Relaxed point defects in RuAsTe (P21/c)

Each is one defect in a periodic cell, named by the atoms that it adds and removes. Nearby atoms may have rearranged, and its site needn't be the most stable one. Unless it was free, the lattice is the bulk crystal's, which may come from another functional.

Te in place of one Ru atom (As24Ru23Te25, charge +1, atomic moments summing to 0.8 μB), loosely relaxed in r2SCAN+rVV10:
72
Lattice="1.2732 0 11.7728 8.9206 -6.3089 -5.9021 8.9206 6.3089 -5.9021" pbc="T T T"
Te 14.724 0.796 -9.65
Ru 14.45 -0.058 -7.148
As 16.64 0.93 -6.91
Te 13.442 2.352 -6.707
Te 10.829 -2.331 -5.145
Te 10.828 3.745 -5.121
As 7.533 -0.885 -4.899
As 13.923 -0.904 -4.937
Ru 9.765 0.045 -4.687
Ru 16.107 0.056 -4.731
Ru 6.785 -3.075 -4.166
Ru 13.208 -3.09 -4.169
Ru 6.793 3.201 -4.173
Ru 13.187 3.181 -4.169
As 9.022 -3.783 -3.911
As 8.993 2.206 -3.933
Te 5.783 0.796 -3.726
Te 12.176 0.766 -3.744
Te 9.489 -0.771 -2.154
Te 15.796 -0.795 -2.239
As 12.656 -2.239 -1.962
As 6.274 4.048 -1.961
As 6.259 -2.233 -1.945
As 12.652 4.044 -1.949
Te 9.521 5.482 -1.929
Ru 8.475 -3.174 -1.71
Ru 8.487 3.079 -1.723
Ru 18.148 -0.055 -1.415
Ru 5.508 -0.055 -1.203
Ru 11.884 -0.057 -1.225
As 7.729 0.904 -0.997
As 14.103 0.901 -1.034
Te 10.901 -3.931 -0.796
Te 4.51 2.366 -0.793
Te 10.888 2.351 -0.795
Te 8.232 -2.359 0.805
Te 14.593 -2.37 0.754
As 17.561 -0.938 0.821
Te 8.226 3.933 0.79
As 5.033 -0.935 0.997
As 11.376 -0.901 0.982
Ru 7.24 0.05 1.204
Ru 13.594 0.056 1.18
Te 0.875 0.127 1.256
Ru 10.626 -3.085 1.706
Ru 10.626 3.196 1.718
As 6.477 -4.071 1.94
As 12.84 -4.057 1.91
As 6.499 2.248 1.945
As 12.837 2.237 1.91
Te 9.59 -5.513 2.057
Te 9.627 0.785 2.146
Te 3.487 0.816 2.291
Te 6.957 -0.796 3.726
Te 13.327 -0.787 3.688
As 10.1 -2.239 3.917
As 10.076 4.057 3.899
Ru 5.943 -3.217 4.141
Ru 12.316 -3.194 4.108
Ru 5.946 3.101 4.148
Ru 12.306 3.074 4.126
Ru 3.005 -0.062 4.729
Ru 9.344 -0.059 4.664
As 5.226 0.904 4.912
As 11.558 0.884 4.861
Te 8.326 -3.942 5.053
Te 8.337 2.359 5.079
Te 5.663 -2.368 6.656
As 2.464 -0.921 6.908
Ru 4.68 0.045 7.109
Te 4.399 -0.806 9.627
As 2.564 0.92 10.516

Te in place of one Ru atom (As24Ru23Te25, charge +5, atomic moments summing to 0.9 μB), relaxed in r2SCAN+rVV10:
72
Lattice="1.2732 0 11.7728 8.9206 -6.3089 -5.9021 8.9206 6.3089 -5.9021" pbc="T T T"
Te 14.683 0.821 -9.613
Ru 14.453 -0.057 -7.124
As 16.633 0.935 -6.897
Te 13.459 2.366 -6.697
Te 10.85 -2.318 -5.162
Te 10.84 3.683 -5.137
As 7.531 -0.886 -4.905
As 13.94 -0.908 -4.913
Ru 9.773 0.047 -4.687
Ru 16.142 0.056 -4.697
Ru 6.784 -3.084 -4.168
Ru 13.206 -3.09 -4.166
Ru 6.782 3.205 -4.166
Ru 13.182 3.21 -4.165
As 9.023 -3.746 -3.944
As 8.966 2.181 -3.931
Te 5.778 0.786 -3.735
Te 12.192 0.765 -3.736
Te 9.505 -0.776 -2.154
Te 15.834 -0.787 -2.21
As 12.661 -2.239 -1.962
As 6.274 -2.232 -1.944
As 12.645 4.043 -1.933
As 6.267 4.051 -1.945
Te 9.502 5.468 -1.89
Ru 8.493 3.096 -1.75
Ru 8.504 -3.205 -1.726
Ru 11.898 -0.061 -1.229
Ru 18.225 -0.068 -1.245
Ru 5.513 -0.046 -1.211
As 7.743 0.902 -0.997
As 14.104 0.921 -1.017
Te 10.9 -3.922 -0.791
Te 10.891 2.344 -0.793
Te 4.52 2.368 -0.791
Te 14.57 -2.364 0.737
Te 8.229 -2.348 0.795
Te 8.23 3.925 0.801
As 17.433 -0.969 0.852
As 5.036 -0.919 0.996
As 11.363 -0.894 0.977
Te 0.846 0.111 1.087
Ru 7.24 0.055 1.196
Ru 13.588 0.057 1.185
Ru 10.623 -3.09 1.721
Ru 10.624 3.205 1.727
As 6.471 -4.065 1.941
As 12.84 -4.046 1.893
As 6.492 2.24 1.943
As 12.83 2.234 1.913
Te 9.597 -5.505 2.095
Te 9.626 0.788 2.15
Te 3.457 0.813 2.281
Te 6.951 -0.791 3.716
Te 13.333 -0.785 3.688
As 10.091 -2.23 3.92
As 10.068 4.029 3.925
Ru 5.938 -3.209 4.142
Ru 12.314 -3.194 4.106
Ru 5.963 3.105 4.14
Ru 12.31 3.084 4.134
Ru 2.949 -0.068 4.702
Ru 9.341 -0.059 4.666
As 11.558 0.874 4.849
As 5.217 0.907 4.887
Te 8.325 -3.925 5.068
Te 8.333 2.34 5.088
Te 5.668 -2.357 6.653
As 2.471 -0.932 6.922
Ru 4.669 0.056 7.085
Te 4.443 -0.843 9.593
As 2.615 0.927 10.376
